Relaxed crystal structures

Mn4H7 (P-43m), relaxed in r2SCAN:
{"group": "P-43m", "cell": {"a": 4.199}, "sites": [["Mn", "4e", 0.2527, 0.2527, 0.2527], ["H", "1a", 0, 0, 0], ["H", "3c", 0, 0.5, 0.5], ["H", "3d", 0.5, 0, 0]]}

YMn2H4 (I41/a), relaxed in r2SCAN:
{"group": "I4_1/a", "origin": 2, "cell": {"a": 5.72, "c": 8.372}, "sites": [["Y", "4a", 0, 0.25, 0.125], ["Mn", "8d", 0, 0, 0.5], ["H", "16f", 0.1737, 0.4445, 0.3211]]}

MnH2 (Fm-3m), relaxed in r2SCAN:
{"group": "Fm-3m", "cell": {"a": 4.201}, "sites": [["Mn", "4a", 0, 0, 0], ["H", "8c", 0.25, 0.25, 0.25]]}

VMn2H6 (Immm), relaxed in r2SCAN:
{"group": "Immm", "cell": {"a": 3.146, "b": 9.064, "c": 4.37}, "sites": [["V", "2a", 0, 0, 0], ["Mn", "4g", 0, 0.3333, 0], ["H", "4j", 0.5, 0, 0.2301], ["H", "8l", 0, 0.1611, 0.2457]]}

Mn2NiH6 (Immm), relaxed in r2SCAN:
{"group": "Immm", "cell": {"a": 2.944, "b": 8.846, "c": 4.17}, "sites": [["Ni", "2a", 0, 0, 0], ["Mn", "4g", 0, 0.3358, 0], ["H", "4j", 0.5, 0, 0.2428], ["H", "8l", 0, 0.1649, 0.244]]}

Mn2CuH5 (Imm2), relaxed in r2SCAN:
{"group": "Imm2", "cell": {"a": 2.888, "b": 8.849, "c": 4.241}, "sites": [["Cu", "2a", 0, 0, 0], ["Mn", "4d", 0, 0.3284, -0.0053], ["H", "2b", 0, 0.5, 0.7889], ["H", "4d", 0, 0.1758, 0.2573], ["H", "4d", 0, 0.155, 0.7498]]}

Mn4H9 (R-3m), relaxed in r2SCAN:
{"group": "R-3m", "cell": {"a": 6.019, "c": 7.774}, "sites": [["Mn", "3a", 0, 0, 0], ["Mn", "9e", 0.5, 0, 0], ["H", "3b", 0, 0, 0.5], ["H", "6c", 0, 0, 0.2163], ["H", "18h", 0.1509, 0.8491, 0.0736]]}

Mn3NiH6 (R-3m), relaxed in r2SCAN:
{"group": "R-3m", "cell": {"a": 5.792, "c": 7.354}, "sites": [["Ni", "3a", 0, 0, 0], ["Mn", "9e", 0.5, 0, 0], ["H", "18h", 0.1571, 0.8429, 0.0873]]}

MnH2 (I4/mmm), relaxed in r2SCAN:
{"group": "I4/mmm", "cell": {"a": 3.016, "c": 4.072}, "sites": [["Mn", "2a", 0, 0, 0], ["H", "4d", 0, 0.5, 0.25]]}

MnH2 (I4/mmm), relaxed in r2SCAN:
{"group": "I4/mmm", "cell": {"a": 2.92, "c": 4.348}, "sites": [["Mn", "2a", 0, 0, 0], ["H", "4d", 0, 0.5, 0.25]]}

MnH2 (Fm-3m), relaxed in r2SCANh:
{"group": "Fm-3m", "cell": {"a": 4.36}, "sites": [["Mn", "4a", 0, 0, 0], ["H", "8c", 0.25, 0.25, 0.25]]}

ScMn2H4 (I41/a), relaxed in r2SCAN:
{"group": "I4_1/a", "origin": 2, "cell": {"a": 5.455, "c": 8.078}, "sites": [["Sc", "4a", 0, 0.25, 0.125], ["Mn", "8d", 0, 0, 0.5], ["H", "16f", 0.1762, 0.4259, 0.3169]]}
